Relaxed point defects in HgAs2Ra3S2Na2 (P-3m1)

Each is one defect in a periodic cell, named by the atoms that it adds and removes. Nearby atoms may have rearranged, and its site needn't be the most stable one. Unless it was free, the lattice is the bulk crystal's, which may come from another functional.

One S vacancy (As14Hg7Na14Ra21S13), relaxed in r2SCAN:
69
Lattice="-9.7986 -8.4858 0 22.0469 4.2429 0 9.7986 8.4858 16.2085" pbc="T T T"
Hg 7.334 -4.251 0.011
Hg -2.45 -4.243 0
Hg 2.451 -4.226 0.011
Hg 4.913 -0.009 0.011
Na -7.352 -7.07 1.668
Na 0 -2.826 1.672
Na 4.899 -2.829 1.679
Na 9.801 -2.827 1.668
Na 7.351 1.413 1.672
Na 12.249 1.411 1.668
Na 17.146 1.413 1.672
As -2.45 -4.243 2.487
As 2.45 -4.245 2.497
As 0.001 0.001 2.489
As 4.897 0.001 2.497
As 9.799 -0.001 2.489
As 14.696 0 2.489
As 17.149 4.244 2.497
Ra -4.904 -5.658 4.447
Ra 9.802 2.825 4.447
Ra 19.599 2.833 4.447
Ra 2.453 -1.411 4.451
Ra 7.35 -1.418 4.451
Ra 12.248 -1.414 4.459
Ra 14.694 2.83 4.451
S 0.001 -2.837 6.271
S 4.899 -2.829 6.273
S 2.441 1.418 6.304
S 7.341 1.417 6.271
S 12.249 1.405 6.304
S 17.154 1.419 6.271
S 19.605 5.663 6.304
Ra 0 -0.081 8.071
Ra 4.89 -0.004 8.097
Ra 9.729 0.041 8.071
Ra 14.768 0.04 8.071
Ra 7.349 4.243 8.098
Ra 12.256 4.237 8.097
Ra 17.149 4.253 8.097
S 2.451 -1.423 9.922
S 4.908 2.826 9.918
S 9.797 2.837 9.918
S 14.705 2.834 9.922
S 19.59 2.823 9.918
S 17.14 7.075 9.922
Ra 2.517 1.373 11.777
Ra 7.361 1.416 11.753
Ra 12.25 1.494 11.777
Ra 19.528 5.619 11.777
Ra 9.791 5.667 11.753
Ra 14.698 5.657 11.754
Ra 26.942 9.889 11.753
As 4.9 0 13.73
As 7.349 4.243 13.718
As 12.248 4.244 13.73
As 17.147 4.242 13.73
As 22.043 4.248 13.711
As 19.603 8.487 13.711
As 24.494 8.48 13.711
Na 4.906 2.832 14.549
Na 9.792 2.832 14.549
Na 22.047 7.072 14.507
Na 29.396 11.307 14.549
Na 14.7 2.825 14.551
Na 12.244 7.072 14.551
Na 17.15 7.075 14.551
Hg 9.796 8.47 16.204
Hg 19.585 8.496 16.204
Hg 24.511 8.492 16.204
